Relaxed surfaces of DyAlGa (P63/mmc)

Miller indices refer to the conventional cell with roughly a = 4.4 Å, c = 7.2 Å. A slab's termination, or an adsorbate's site, needn't be the most stable one. Unless it was free, the lattice is the bulk crystal's, which may come from another functional.

A (10-12) slab (10 Al, 10 Dy and 10 Ga atoms), relaxed in r2SCAN:
30
Lattice="4.3703 0 0 0 10.5771 0 0 0 26.7951" pbc="T T F"
Al 2.185 0.788 7.8
Ga 0 6.16 7.906
Dy 0 2.773 8.074
Dy 2.185 8.03 8.109
Al 2.185 4.984 8.504
Ga 0 10.366 8.707
Al 0 8.279 10.233
Ga 2.185 3.067 10.258
Dy 0 5.184 10.816
Dy 2.185 10.468 10.825
Al 0 2.113 11.179
Ga 2.185 7.485 11.282
Ga 0 0.337 13.009
Al 2.185 5.584 12.976
Dy 2.185 2.451 13.398
Dy 0 7.74 13.398
Ga 0 4.565 13.786
Al 2.185 9.895 13.819
Ga 2.185 7.995 15.514
Al 0 2.789 15.616
Dy 2.185 5.011 15.97
Dy 0 10.296 15.979
Ga 2.185 1.835 16.537
Al 0 7.201 16.563
Ga 0 5.113 18.088
Al 2.185 10.496 18.291
Dy 0 2.13 18.721
Dy 2.185 7.45 18.686
Ga 0 9.32 18.889
Al 2.185 4.114 18.995

A (0001) slab (4 Al, 4 Dy and 4 Ga atoms), relaxed in r2SCAN with the first 6 atoms held:
12
Lattice="4.3703 0 0 -2.1852 3.7848 0 0 0 28.2683" pbc="T T F"
Al 2.185 1.262 11.364
Ga 0 2.523 11.364
Dy 0 0 13.211
Ga 2.185 1.262 15.058
Al 0 2.523 15.058
Dy 0 0 16.904
Al 0 2.523 7.877
Ga 2.185 1.262 8.06
Dy 0 0 9.507
Al 2.185 1.262 18.853
Ga 0 2.523 18.9
Dy 0 0 20.547

A (11-20) slab (20 Al, 20 Dy and 20 Ga atoms), relaxed in r2SCAN:
60
Lattice="7.5696 0 0 0 14.7752 0 0 0 24.0806" pbc="T T F"
Al 2.547 2.238 7.422
Al 5.026 5.932 7.422
Al 2.547 9.625 7.422
Al 5.026 13.319 7.422
Ga 5.1 1.477 7.49
Ga 2.474 5.171 7.49
Ga 5.1 8.865 7.49
Ga 2.474 12.558 7.49
Dy 0.118 0.014 7.616
Dy 7.455 3.708 7.616
Dy 0.118 7.401 7.616
Dy 7.455 11.095 7.616
Dy 3.757 0.01 9.849
Ga 1.295 1.786 9.759
Al 6.301 1.876 9.774
Dy 3.817 3.704 9.849
Ga 6.278 5.48 9.759
Al 1.272 5.569 9.774
Dy 3.757 7.398 9.849
Ga 1.295 9.173 9.759
Al 6.301 9.263 9.774
Dy 3.817 11.091 9.849
Ga 6.278 12.867 9.759
Al 1.272 12.957 9.774
Dy 0.002 0.001 12.016
Al 2.503 1.848 12.016
Ga 5.063 1.848 12.016
Dy 0.002 3.695 12.016
Ga 2.511 5.542 12.016
Al 5.07 5.542 12.016
Dy 0.002 7.389 12.016
Al 2.503 9.235 12.016
Ga 5.063 9.235 12.016
Dy 0.002 11.082 12.016
Ga 2.511 12.929 12.016
Al 5.07 12.929 12.016
Dy 3.757 3.686 14.184
Dy 3.817 7.38 14.184
Dy 3.757 11.073 14.184
Dy 3.817 14.767 14.184
Al 6.301 1.82 14.258
Ga 1.295 1.91 14.273
Al 1.272 5.514 14.258
Ga 6.278 5.604 14.273
Al 6.301 9.208 14.258
Ga 1.295 9.298 14.273
Al 1.272 12.901 14.258
Ga 6.278 12.991 14.273
Dy 0.118 3.682 16.416
Dy 7.455 7.376 16.416
Dy 0.118 11.07 16.416
Dy 7.455 14.763 16.416
Ga 5.1 2.219 16.542
Ga 2.474 5.912 16.542
Ga 5.1 9.606 16.542
Ga 2.474 13.3 16.542
Al 2.547 1.458 16.61
Al 5.026 5.152 16.61
Al 2.547 8.845 16.61
Al 5.026 12.539 16.61

A (10-13) slab (24 Al, 24 Dy and 24 Ga atoms), relaxed in r2SCAN:
72
Lattice="4.3703 0 0 0 27.0924 0 0 0 27.7246" pbc="T T F"
Dy 0 2.08 7.844
Ga 0 5.403 8.152
Ga 2.185 19.169 8.185
Al 2.185 4.085 8.294
Dy 0 20.943 8.631
Al 0 17.936 8.732
Dy 2.185 7.177 8.765
Al 2.185 10.479 9.021
Al 0 24.189 9.063
Dy 2.185 26.096 9.586
Dy 0 12.357 9.658
Ga 0 9.362 9.768
Ga 2.185 23.059 9.813
Ga 2.185 2.046 9.921
Ga 0 15.658 10.078
Al 2.185 14.41 10.373
Al 0 0.942 10.6
Al 2.185 20.641 10.721
Dy 0 4.017 10.838
Dy 2.185 17.478 10.769
Al 0 7.072 10.909
Ga 0 19.616 11.531
Ga 2.185 6.121 11.773
Dy 0 22.638 11.819
Dy 2.185 9.145 11.874
Ga 2.185 12.363 11.925
Ga 0 25.862 11.864
Al 2.185 24.762 12.522
Al 0 11.277 12.664
Dy 0 14.381 12.82
Dy 2.185 0.787 12.916
Al 0 17.495 12.933
Al 2.185 3.964 13.021
Ga 0 2.91 13.708
Ga 2.185 16.495 13.734
Dy 2.185 19.593 13.748
Dy 0 6.04 13.977
Ga 0 9.138 13.991
Ga 2.185 22.723 14.017
Al 0 21.669 14.704
Al 2.185 8.138 14.792
Dy 0 24.846 14.809
Dy 2.185 11.252 14.905
Al 2.185 14.356 15.06
Al 0 0.871 15.203
Ga 0 13.27 15.8
Dy 2.185 2.995 15.905
Dy 0 16.488 15.85
Ga 2.185 26.863 15.86
Ga 0 19.512 15.951
Ga 2.185 6.017 16.193
Al 2.185 18.561 16.816
Dy 2.185 21.616 16.887
Al 0 4.992 17.004
Dy 0 8.155 16.955
Al 2.185 24.691 17.124
Al 0 11.223 17.351
Ga 2.185 9.975 17.647
Ga 0 23.587 17.804
Ga 0 2.574 17.911
Ga 2.185 16.271 17.957
Dy 2.185 13.276 18.066
Dy 0 26.629 18.139
Al 2.185 1.444 18.661
Al 0 15.154 18.704
Al 2.185 7.697 18.993
Dy 0 18.455 18.96
Dy 2.185 4.69 19.094
Al 0 21.548 19.43
Ga 0 6.464 19.54
Ga 2.185 20.23 19.572
Dy 2.185 23.553 19.88

A (11-24) slab (16 Al, 16 Dy and 16 Ga atoms), relaxed in r2SCAN:
48
Lattice="7.5696 0 0 0 11.4444 0 0 0 25.2139" pbc="T T F"
Dy 7.518 0.196 7.767
Dy 0.052 5.918 7.767
Al 6.307 3.248 7.874
Ga 1.243 3.262 7.888
Al 1.263 8.971 7.874
Ga 6.326 8.985 7.888
Al 2.534 1.348 9.005
Dy 3.736 4.193 8.986
Al 5.035 7.07 9.005
Dy 3.834 9.915 8.986
Ga 5.068 1.481 9.278
Ga 2.501 7.203 9.278
Ga 6.287 5.311 10.444
Ga 1.283 11.033 10.444
Al 1.281 5.298 10.485
Al 6.289 11.021 10.485
Dy 0.065 2.38 10.614
Dy 7.505 8.102 10.614
Al 5.046 3.554 11.798
Al 2.524 9.276 11.798
Dy 3.725 0.723 11.938
Ga 2.526 3.651 11.948
Dy 3.845 6.445 11.938
Ga 5.043 9.373 11.948
Ga 6.311 1.833 13.266
Dy 7.51 4.762 13.275
Ga 1.259 7.556 13.266
Dy 0.06 10.484 13.275
Al 1.261 1.93 13.416
Al 6.309 7.652 13.416
Dy 3.85 3.105 14.6
Dy 3.72 8.827 14.6
Al 5.066 0.186 14.729
Al 2.504 5.908 14.729
Ga 2.502 0.173 14.77
Ga 5.068 5.895 14.77
Ga 1.284 4.003 15.936
Ga 6.286 9.726 15.936
Dy 7.52 1.291 16.228
Al 6.319 4.137 16.209
Dy 0.049 7.014 16.228
Al 1.25 9.859 16.209
Al 2.522 2.236 17.34
Ga 5.028 2.222 17.326
Ga 2.542 7.944 17.326
Al 5.048 7.958 17.34
Dy 3.733 5.288 17.447
Dy 3.837 11.01 17.447

A (20-23) slab (14 Al, 14 Dy and 14 Ga atoms), relaxed in r2SCAN with the first 18 atoms held:
42
Lattice="4.3703 0 0 2.1852 18.6341 0 0 0 25.3434" pbc="T T F"
Ga 4.37 1.318 10.671
Dy 2.185 3.551 10.796
Ga 4.37 5.785 10.921
Al 4.37 14.717 11.421
Dy 2.185 16.95 11.546
Al 2.185 0.55 11.671
Ga 2.185 9.482 12.172
Dy 4.37 11.715 12.297
Ga 2.185 13.949 12.422
Al 4.37 4.247 12.922
Dy 2.185 6.48 13.047
Al 4.37 8.714 13.172
Ga 4.37 17.646 13.672
Dy 4.37 1.245 13.797
Ga 2.185 3.478 13.922
Al 2.185 12.411 14.422
Dy 4.37 14.644 14.547
Al 2.185 16.877 14.672
Ga 2.185 4.157 7.814
Dy 4.371 6.112 7.777
Ga 2.184 8.437 8.085
Dy 2.186 0.756 8.521
Al 2.186 17.379 8.463
Al 4.37 3.056 8.605
Ga 4.371 12.172 9.295
Dy 2.186 14.058 9.327
Ga 4.371 16.467 9.482
Al 2.186 10.901 9.788
Al 2.186 6.562 9.895
Dy 4.371 8.77 10.1
Dy 2.185 9.428 15.221
Ga 4.37 11.579 15.418
Ga 4.37 7.348 15.509
Al 2.184 1.877 16.028
Dy 4.37 4.141 16.023
Al 2.184 6.173 16.166
Ga 2.185 15.08 16.616
Ga 4.369 0.758 16.784
Dy 4.37 17.496 16.803
Al 4.371 9.742 17.316
Dy 2.185 12.097 17.542
Al 4.371 14.156 17.634
